Relaxed structures: NaSbO3/NaNbO3 on SrTiO3(001)

Each layer is strained to the substrate's lattice, and an alloy is one ordered cell. In a superlattice, the layers' middles were held while the interfaces relaxed.

A superlattice of the two layers (Na24Nb11O72Sb13), relaxed in r2SCAN:
120
Lattice="5.524 0 0 0 5.524 0 0 0 46.1524" pbc="T T T"
Nb 0.001 0.008 0.016
Sb 2.763 2.769 0.016
O 3.976 1.225 0.321
O 4.307 3.984 0.317
O 0.386 0.063 1.948
O 2.354 2.839 1.943
Na 5.493 2.639 1.952
Na 2.792 5.4 1.952
O 3.962 1.201 3.61
O 4.33 3.96 3.615
Nb 0.002 0 3.886
Nb 2.762 2.763 3.88
O 1.199 1.562 4.163
O 1.567 4.325 4.166
Na 2.738 0.129 5.822
O 3.148 2.69 5.817
Na 0.024 2.889 5.82
O 5.134 5.454 5.825
O 1.196 1.564 7.482
O 1.566 4.326 7.482
Nb 0 0 7.761
Nb 2.762 2.762 7.761
O 3.958 1.198 8.04
O 4.328 3.96 8.04
O 0.389 0.071 9.701
Na 5.499 2.634 9.701
O 2.373 2.833 9.701
Na 2.787 5.396 9.701
O 3.958 1.198 11.362
O 4.328 3.96 11.362
Nb 0 0 11.641
Nb 2.762 2.762 11.641
O 1.196 1.564 11.921
O 1.566 4.326 11.921
Na 2.737 0.128 13.582
O 3.151 2.691 13.582
Na 0.025 2.89 13.582
O 5.135 5.453 13.582
O 1.195 1.565 15.243
O 1.566 4.327 15.243
Nb 5.523 0.001 15.521
Nb 2.763 2.763 15.521
O 3.957 1.198 15.799
O 4.329 3.96 15.799
O 0.385 0.073 17.462
Na 5.502 2.637 17.464
O 2.376 2.835 17.461
Na 2.785 5.399 17.463
O 3.958 1.204 19.114
O 4.325 3.967 19.113
Nb 0.001 0.006 19.397
Nb 2.765 2.768 19.396
O 1.196 1.567 19.657
O 1.564 4.329 19.657
Na 2.727 0.151 21.314
O 3.172 2.685 21.336
Na 0.035 2.914 21.314
O 5.111 5.446 21.336
O 1.165 1.584 22.904
O 1.595 4.345 22.904
Sb 2.762 2.755 23.255
Sb 5.523 5.517 23.254
O 3.923 1.166 23.587
O 4.361 3.928 23.587
O 0.491 0.117 25.161
Na 5.48 2.572 25.157
O 2.269 2.878 25.161
Na 2.806 5.334 25.157
O 3.929 1.176 26.722
O 4.356 3.938 26.722
Sb 2.762 2.761 27.069
Sb 0 5.523 27.069
O 1.167 1.583 27.415
O 1.594 4.345 27.415
Na 2.717 0.186 28.976
O 3.254 2.644 28.977
Na 0.044 2.949 28.976
O 5.032 5.406 28.977
O 1.167 1.585 30.54
O 1.595 4.347 30.54
Sb 0 0 30.885
Sb 2.762 2.762 30.885
O 3.929 1.177 31.23
O 4.357 3.939 31.23
O 0.491 0.118 32.793
Na 5.479 2.575 32.793
O 2.271 2.88 32.793
Na 2.807 5.337 32.793
O 3.929 1.177 34.357
O 4.357 3.939 34.357
Sb 0 0 34.702
Sb 2.762 2.762 34.702
O 1.167 1.585 35.047
O 1.595 4.347 35.047
Na 2.717 0.187 36.61
O 3.253 2.644 36.61
Na 0.045 2.949 36.61
O 5.033 5.406 36.61
O 1.168 1.585 38.173
O 1.595 4.347 38.172
Sb 0.001 0 38.517
Sb 2.762 2.762 38.519
O 3.931 1.177 38.864
O 4.357 3.94 38.864
O 0.495 0.115 40.424
Na 5.48 2.576 40.428
O 2.271 2.882 40.427
Na 2.808 5.336 40.427
O 3.928 1.174 41.991
O 4.358 3.934 41.996
Sb 2.764 2.758 42.337
Sb 0 5.521 42.328
O 1.172 1.584 42.68
O 1.595 4.343 42.688
O 3.245 2.657 44.25
O 5.108 5.451 44.239
Na 2.732 0.161 44.26
Na 0.048 2.922 44.259
O 1.217 1.55 45.887
O 1.551 4.31 45.88
